Relaxed structures: P63/mmc BN(0001) on R-3m RbNdS2(0001)

6 cells of BN(0001) on 2 of RbNdS2(0001), with [1-100] along [11-20]; the film is strained by −3.2% and −3.2% in the plane and −1.8% along its normal. The learned potential PET-MAD placed the film on the substrate, for up to three pairs of terminations. DFT then relaxed up to 6 Å on each side of the interface, with the rest of the substrate held and the rest of the film rigid, and the same atoms of each slab alone.

The interface (36 B, 36 N, 6 Nd, 6 Rb and 12 S atoms), relaxed in r2SCAN+rVV10:
96
Lattice="-2.0979 3.6337 0 -6.2937 -3.6337 0 0 0 56" pbc="T T F"
Rb -4.227 -0.017 7.037
S -2.127 -1.225 9.028
S -6.28 -1.2 9.077
Nd -2.087 1.22 10.581
Nd -4.216 -2.43 10.654
S -4.178 0.014 12.196
S -0.024 -0.011 12.194
Rb -6.294 -1.211 14.45
Rb -2.098 -1.211 14.45
S -4.196 -2.422 16.744
S -2.098 1.211 16.744
Nd -4.196 0 18.269
Nd 0 0 18.269
S -6.294 -1.211 19.795
S -2.098 -1.211 19.795
Rb -4.196 -2.422 22.088
Rb -2.098 1.211 22.088
S -6.271 -3.616 24.407
S -4.216 -0.008 24.395
Nd -2.079 -1.196 25.898
Nd -6.313 -1.218 25.969
S -2.113 1.207 27.437
S -4.174 -2.405 27.489
Rb -4.156 0.03 29.438
N -0.383 0.58 32.444
N -6.667 -0.626 32.468
B -7.373 0.584 32.497
B -1.081 1.793 32.469
N -2.48 1.792 32.602
B -3.176 3.007 32.609
N -4.577 -1.84 32.66
B -5.281 -0.629 32.674
N -2.472 -0.626 32.801
N -4.58 0.579 32.847
B -3.174 0.587 32.782
B -5.278 1.794 32.801
N -7.301 -1.824 35.828
B -6.6 -3.035 35.861
B -6.599 -0.612 35.897
N -7.297 0.601 35.875
B -2.404 1.81 35.936
N -3.104 3.022 35.932
B -4.503 -1.824 36.006
N -5.204 -0.613 36.022
B -2.403 -0.611 36.044
B -4.503 0.599 36.079
N -3.101 0.601 36.063
N -5.202 1.811 36.103
N -6.599 -3.033 39.253
B -7.299 -1.821 39.253
N -4.501 -1.822 39.253
N -6.599 -0.611 39.253
B -5.201 -0.61 39.253
N -2.403 -0.611 39.253
B -7.299 0.601 39.253
N -4.501 0.6 39.253
B -3.103 0.601 39.253
B -5.201 1.812 39.253
N -2.403 1.812 39.253
B -3.103 3.023 39.253
B -6.602 -3.034 42.433
N -7.301 -1.823 42.433
B -4.504 -1.823 42.433
B -6.602 -0.612 42.433
N -5.203 -0.612 42.433
B -2.406 -0.612 42.433
N -7.301 0.599 42.433
B -4.504 0.599 42.433
N -3.105 0.599 42.433
N -5.203 1.81 42.433
B -2.406 1.811 42.433
N -3.105 3.022 42.433
N -6.598 -3.059 45.699
B -7.297 -1.847 45.698
N -4.5 -1.848 45.699
N -6.598 -0.637 45.699
B -5.199 -0.636 45.698
N -2.403 -0.637 45.699
B -7.297 0.575 45.698
N -4.5 0.575 45.699
B -3.102 0.575 45.698
B -5.199 1.786 45.698
N -2.402 1.786 45.699
B -3.102 2.998 45.698
B -6.594 -3.031 48.959
N -7.293 -1.82 48.956
B -4.496 -1.82 48.959
B -6.594 -0.609 48.959
N -5.195 -0.609 48.956
B -2.398 -0.609 48.959
N -7.293 0.602 48.956
B -4.496 0.603 48.959
N -3.098 0.602 48.956
N -5.195 1.814 48.956
B -2.398 1.814 48.959
N -3.098 3.025 48.956

The strained slab of P63/mmc BN(0001) alone (36 B and 36 N atoms), relaxed in r2SCAN+rVV10:
72
Lattice="-2.0979 3.6337 0 -6.2937 -3.6337 0 0 0 30.24" pbc="T T F"
B -7.314 -1.86 6.933
N -6.607 -0.646 6.913
N -0.323 0.56 6.888
B -7.312 0.564 6.953
N -4.516 -1.861 7.105
B -5.216 -0.648 7.102
N -2.419 1.772 7.052
B -3.117 2.987 7.061
N -2.412 -0.646 7.243
B -3.115 0.564 7.211
B -5.216 1.774 7.231
N -4.519 0.56 7.27
B -6.606 -3.023 10.316
N -7.305 -1.812 10.287
B -6.604 -0.601 10.338
N -7.303 0.611 10.318
B -4.507 -1.813 10.423
N -5.208 -0.602 10.435
B -2.409 1.821 10.379
N -3.108 3.033 10.379
B -2.408 -0.602 10.464
B -4.507 0.609 10.486
N -3.106 0.611 10.481
N -5.207 1.82 10.506
N -6.604 -3.019 13.672
B -7.304 -1.808 13.672
N -4.506 -1.808 13.672
N -6.604 -0.597 13.672
B -5.206 -0.596 13.672
N -2.409 -0.597 13.672
B -7.304 0.615 13.672
N -4.507 0.614 13.672
B -3.108 0.615 13.672
B -5.206 1.826 13.672
N -2.409 1.826 13.672
B -3.108 3.037 13.672
B -6.607 -3.02 16.852
N -7.306 -1.81 16.851
B -4.509 -1.809 16.852
B -6.607 -0.598 16.852
N -5.208 -0.598 16.851
B -2.411 -0.598 16.852
N -7.306 0.613 16.851
B -4.509 0.613 16.852
N -3.11 0.613 16.851
N -5.208 1.824 16.851
B -2.411 1.825 16.852
N -3.11 3.035 16.851
N -6.604 -3.045 20.118
B -7.303 -1.834 20.116
N -4.506 -1.834 20.118
N -6.604 -0.623 20.118
B -5.205 -0.622 20.116
N -2.408 -0.623 20.118
B -7.303 0.589 20.116
N -4.506 0.589 20.118
B -3.107 0.589 20.116
B -5.205 1.8 20.116
N -2.408 1.8 20.118
B -3.107 3.011 20.116
B -6.599 -3.017 23.378
N -7.298 -1.806 23.374
B -4.501 -1.806 23.378
B -6.599 -0.595 23.378
N -5.201 -0.595 23.374
B -2.403 -0.595 23.378
N -7.298 0.616 23.374
B -4.501 0.616 23.378
N -3.103 0.616 23.374
N -5.201 1.827 23.374
B -2.403 1.828 23.378
N -3.103 3.039 23.374
